Relaxed crystal structures

CsK2TaTe4 (Pnma), relaxed in r2SCAN+rVV10:
{"group": "Pnma", "cell": {"a": 10.65, "b": 11.578, "c": 10.591}, "sites": [["K", "8d", 0.0478, 0.5487, 0.2052], ["Cs", "4c", 0.136, 0.25, 0.3957], ["Ta", "4c", 0.2127, 0.25, 0.9828], ["Te", "8d", 0.3286, 0.0646, 0.0581], ["Te", "4c", 0.2014, 0.25, 0.7381], ["Te", "4c", 0.9827, 0.25, 0.0689]]}

Cs3TaTe2S2 (Pnma), relaxed in r2SCAN+rVV10:
{"group": "Pnma", "cell": {"a": 10.304, "b": 12.232, "c": 10.619}, "sites": [["Cs", "8d", 0.0495, 0.5307, 0.2188], ["Cs", "4c", 0.119, 0.25, 0.4078], ["Ta", "4c", 0.223, 0.25, 0.9863], ["S", "8d", 0.327, 0.097, 0.0484], ["Te", "4c", 0.2056, 0.25, 0.74], ["Te", "4c", 0.9828, 0.25, 0.0707]]}

Cs3TaTe2S2 (Pnma), relaxed in r2SCAN+rVV10:
{"group": "Pnma", "cell": {"a": 10.609, "b": 12.146, "c": 10.112}, "sites": [["Cs", "8d", 0.0452, 0.5541, 0.1977], ["Cs", "4c", 0.1613, 0.25, 0.3998], ["Ta", "4c", 0.2117, 0.25, 0.9756], ["Te", "8d", 0.333, 0.0735, 0.0525], ["S", "4c", 0.2023, 0.25, 0.7531], ["S", "4c", 0.0158, 0.25, 0.0641]]}

CsBa2GaTe4 (Pnma), relaxed in r2SCAN+rVV10:
{"group": "Pnma", "cell": {"a": 10.215, "b": 11.796, "c": 10.341}, "sites": [["Ba", "8d", 0.0352, 0.5489, 0.2072], ["Cs", "4c", 0.1214, 0.25, 0.3958], ["Ga", "4c", 0.2131, 0.25, 0.9863], ["Te", "8d", 0.316, 0.0551, 0.0417], ["Te", "4c", 0.2068, 0.25, 0.7323], ["Te", "4c", 0.9719, 0.25, 0.0693]]}

Cs2HgSiTe4 (C2/c), relaxed in r2SCAN+rVV10:
{"group": "C2/c", "cell": {"a": 12.341, "b": 11.888, "c": 17.993, "beta": 101.38}, "sites": [["Cs", "8f", 0.4684, 0.1815, 0.09], ["Cs", "8f", 0.2196, 0.0589, 0.6117], ["Hg", "8f", 0.3948, 0.1822, 0.8199], ["Si", "8f", 0.1395, 0.0601, 0.3384], ["Te", "4e", 0, 0.9341, 0.25], ["Te", "4e", 0, 0.4764, 0.25], ["Te", "8f", 0.2428, 0.417, 0.0801], ["Te", "8f", 0.2584, 0.17, 0.268], ["Te", "8f", 0.4571, 0.3273, 0.577]]}

CsInTe2 (C2/c), relaxed in r2SCAN+rVV10:
{"group": "C2/c", "cell": {"a": 12.386, "b": 12.386, "c": 18.162, "beta": 99.8}, "sites": [["Cs", "8f", 0.465, 0.187, 0.1034], ["Cs", "8f", 0.2161, 0.0637, 0.6124], ["In", "8f", 0.3972, 0.1874, 0.8354], ["In", "8f", 0.1463, 0.063, 0.3333], ["Te", "4e", 0, 0.9206, 0.25], ["Te", "4e", 0, 0.454, 0.25], ["Te", "8f", 0.2039, 0.4397, 0.068], ["Te", "8f", 0.2663, 0.1877, 0.2484], ["Te", "8f", 0.4524, 0.3124, 0.5686]]}

Cs2InGaTe4 (C2/c), relaxed in r2SCAN+rVV10:
{"group": "C2/c", "cell": {"a": 12.147, "b": 12.133, "c": 18.026, "beta": 99.85}, "sites": [["Cs", "8f", 0.4565, 0.1923, 0.1001], ["Cs", "8f", 0.2152, 0.0626, 0.6111], ["In", "8f", 0.393, 0.1896, 0.831], ["Ga", "8f", 0.1417, 0.0618, 0.3329], ["Te", "4e", 0, 0.9304, 0.25], ["Te", "4e", 0, 0.4587, 0.25], ["Te", "8f", 0.2203, 0.4356, 0.0742], ["Te", "8f", 0.2654, 0.1798, 0.258], ["Te", "8f", 0.4534, 0.3195, 0.5736]]}

Cs2InGaTe4 (I-42m), relaxed in r2SCAN+rVV10:
{"group": "I-42m", "cell": {"a": 9.074, "c": 7.331}, "sites": [["Cs", "4c", 0, 0.5, 0], ["In", "2a", 0, 0, 0], ["Ga", "2b", 0, 0, 0.5], ["Te", "8i", 0.1592, 0.1592, 0.2657]]}

Cs2InGaTe4 (Cc), relaxed in r2SCAN+rVV10:
{"group": "Cc", "cell": {"a": 12.145, "b": 12.153, "c": 17.998, "beta": 99.54}, "sites": [["Cs", "4a", 0.4645, 0.1926, 0.102], ["Cs", "4a", 0.5361, 0.1784, 0.3975], ["Cs", "4a", 0.2211, 0.0632, 0.6129], ["Cs", "4a", 0.7909, 0.0632, 0.8936], ["In", "4a", 0.4048, 0.1854, 0.8324], ["Ga", "4a", 0.1544, 0.0664, 0.335], ["Ga", "4a", 0.6125, 0.1936, 0.6671], ["In", "4a", 0.865, 0.0587, 0.1714], ["Te", "4a", 0.0168, 0.9237, 0.2613], ["Te", "4a", 0.0129, 0.4489, 0.2421], ["Te", "4a", 0.2639, 0.1872, 0.2514], ["Te", "4a", 0.7367, 0.1864, 0.252], ["Te", "4a", 0.2181, 0.4216, 0.0756], ["Te", "4a", 0.4718, 0.3151, 0.5746], ["Te", "4a", 0.8039, 0.4522, 0.4275], ["Te", "4a", 0.5595, 0.3133, 0.9284]]}
